Relaxed structures: I41md TaAs(001) on P-62m Pd2Si(11-21)

14 cells of TaAs(001) on 3 of Pd2Si(11-21), with [2-10] along [1-213]; the film is strained by +1.5% and −4.7% in the plane and +1.7% along its normal. The learned potential PET-MAD placed the film on the substrate, for up to three pairs of terminations. DFT then relaxed up to 6 Å on each side of the interface, with the rest of the substrate held and the rest of the film rigid, and the same atoms of each slab alone.

The strained slab of I41md TaAs(001) alone (56 As and 56 Ta atoms), relaxed in r2SCAN+rVV10:
112
Lattice="7.3482 0 0 3.5558 21.756 0 0 0 23.04" pbc="T T F"
Ta 4.702 1.037 6.547
Ta 1.807 2.591 6.547
Ta 6.26 4.145 6.547
Ta 3.365 5.699 6.547
Ta 7.818 7.253 6.547
Ta 4.922 8.807 6.547
Ta 2.027 10.361 6.547
Ta 6.48 11.915 6.547
Ta 3.585 13.469 6.547
Ta 8.038 15.023 6.547
Ta 5.143 16.577 6.547
Ta 9.595 18.131 6.547
Ta 6.7 19.685 6.547
Ta 3.805 21.239 6.547
As 2.476 0.26 7.397
As 6.929 1.814 7.397
As 4.033 3.368 7.397
As 1.138 4.922 7.397
As 5.591 6.476 7.397
As 2.696 8.03 7.397
As 7.149 9.584 7.397
As 4.253 11.138 7.397
As 8.707 12.692 7.397
As 5.811 14.246 7.397
As 2.916 15.8 7.397
As 7.369 17.354 7.397
As 4.474 18.908 7.397
As 8.927 20.462 7.397
Ta 6.15 0.26 9.348
Ta 3.255 1.814 9.348
Ta 7.707 3.368 9.348
Ta 4.812 4.922 9.348
Ta 1.917 6.476 9.348
Ta 6.37 8.03 9.348
Ta 3.475 9.584 9.348
Ta 7.928 11.138 9.348
Ta 5.032 12.692 9.348
Ta 9.485 14.246 9.348
Ta 6.59 15.8 9.348
Ta 3.695 17.354 9.348
Ta 8.148 18.908 9.348
Ta 5.253 20.462 9.348
As 1.028 1.037 10.37
As 5.481 2.591 10.37
As 2.586 4.145 10.37
As 7.039 5.699 10.37
As 4.143 7.253 10.37
As 8.596 8.807 10.37
As 5.701 10.361 10.37
As 2.806 11.915 10.37
As 7.259 13.469 10.37
As 4.364 15.023 10.37
As 8.816 16.577 10.37
As 5.921 18.131 10.37
As 10.374 19.685 10.37
As 7.479 21.239 10.37
Ta 2.475 0.26 12.356
Ta 6.928 1.813 12.356
Ta 4.033 3.368 12.356
Ta 1.138 4.921 12.356
Ta 5.591 6.476 12.356
Ta 2.696 8.029 12.356
Ta 7.148 9.584 12.356
Ta 4.253 11.137 12.356
Ta 8.706 12.691 12.356
Ta 5.811 14.245 12.356
Ta 2.916 15.799 12.356
Ta 7.369 17.354 12.356
Ta 4.473 18.907 12.356
Ta 8.926 20.462 12.356
As 4.702 1.036 13.348
As 1.806 2.59 13.348
As 6.259 4.144 13.348
As 3.364 5.698 13.348
As 7.817 7.252 13.348
As 4.922 8.806 13.348
As 2.026 10.36 13.348
As 6.479 11.914 13.348
As 3.584 13.468 13.348
As 8.037 15.022 13.348
As 5.142 16.576 13.348
As 9.595 18.13 13.348
As 6.7 19.684 13.348
As 3.804 21.238 13.348
Ta 1.025 1.037 15.332
Ta 5.478 2.591 15.332
Ta 2.583 4.145 15.332
Ta 7.036 5.699 15.332
Ta 4.141 7.253 15.332
Ta 8.594 8.807 15.332
Ta 5.698 10.361 15.332
Ta 2.803 11.915 15.332
Ta 7.256 13.469 15.332
Ta 4.361 15.023 15.332
Ta 8.814 16.577 15.332
Ta 5.919 18.131 15.332
Ta 10.372 19.685 15.332
Ta 7.476 21.239 15.332
As 6.145 0.258 16.341
As 3.25 1.812 16.341
As 7.703 3.366 16.341
As 4.807 4.92 16.341
As 1.912 6.474 16.341
As 6.365 8.028 16.341
As 3.47 9.582 16.341
As 7.923 11.136 16.341
As 5.027 12.69 16.341
As 9.48 14.244 16.341
As 6.585 15.798 16.341
As 3.69 17.352 16.341
As 8.143 18.906 16.341
As 5.248 20.46 16.341
